Relaxed crystal structures

Hf6CoGa2 (P-62m), relaxed in PBEsol:
{"group": "P-62m", "cell": {"a": 7.672, "c": 3.282}, "sites": [["Hf", "3f", 0.4008, 0, 0], ["Hf", "3g", 0.7494, 0, 0.5], ["Co", "1a", 0, 0, 0], ["Ga", "2d", "1/3", "2/3", 0.5]]}

Sc2CoSn6 (Cmmm), relaxed in r2SCAN:
{"group": "Cmmm", "cell": {"a": 4.241, "b": 22.128, "c": 4.276}, "sites": [["Sc", "4i", 0, 0.1791, 0], ["Co", "2c", 0.5, 0, 0.5], ["Sn", "4i", 0, 0.4294, 0], ["Sn", "4j", 0, 0.071, 0.5], ["Sn", "4j", 0, 0.2955, 0.5]]}

La6CoPd2 (P21/c), relaxed in r2SCAN:
{"group": "P2_1/c", "cell": {"a": 6.89, "b": 7.539, "c": 12.288, "beta": 120.7}, "sites": [["La", "4e", 0.1029, 0.0414, 0.2501], ["La", "4e", 0.2439, 0.68, 0.0707], ["La", "4e", 0.3694, 0.1757, 0.0613], ["Co", "2a", 0, 0, 0], ["Pd", "4e", 0.3234, 0.1117, 0.7703]]}

La6CoPd2 (P-62m), relaxed in r2SCAN:
{"group": "P-62m", "cell": {"a": 8.202, "c": 4.268}, "sites": [["La", "3f", 0.4165, 0, 0], ["La", "3g", 0.7678, 0, 0.5], ["Co", "1a", 0, 0, 0], ["Pd", "2d", "1/3", "2/3", 0.5]]}

Y2CoGe6 (Cmmm), relaxed in r2SCAN:
{"group": "Cmmm", "cell": {"a": 3.913, "b": 21.728, "c": 4.059}, "sites": [["Y", "4i", 0, 0.1711, 0], ["Co", "2c", 0.5, 0, 0.5], ["Ge", "4i", 0, 0.4386, 0], ["Ge", "4j", 0, 0.0642, 0.5], ["Ge", "4j", 0, 0.287, 0.5]]}

Y2CoGe6 (Fm-3m), relaxed in r2SCAN:
{"group": "Fm-3m", "cell": {"a": 8.753}, "sites": [["Y", "8c", 0.25, 0.25, 0.25], ["Co", "4a", 0, 0, 0], ["Ge", "24e", 0.2722, 0, 0]]}

Y2CoIn6 (Cmmm), relaxed in r2SCAN:
{"group": "Cmmm", "cell": {"a": 4.459, "b": 21.514, "c": 4.592}, "sites": [["Y", "4i", 0, 0.1832, 0], ["Co", "2c", 0.5, 0, 0.5], ["In", "4i", 0, 0.4296, 0], ["In", "4j", 0, 0.074, 0.5], ["In", "4j", 0, 0.2973, 0.5]]}
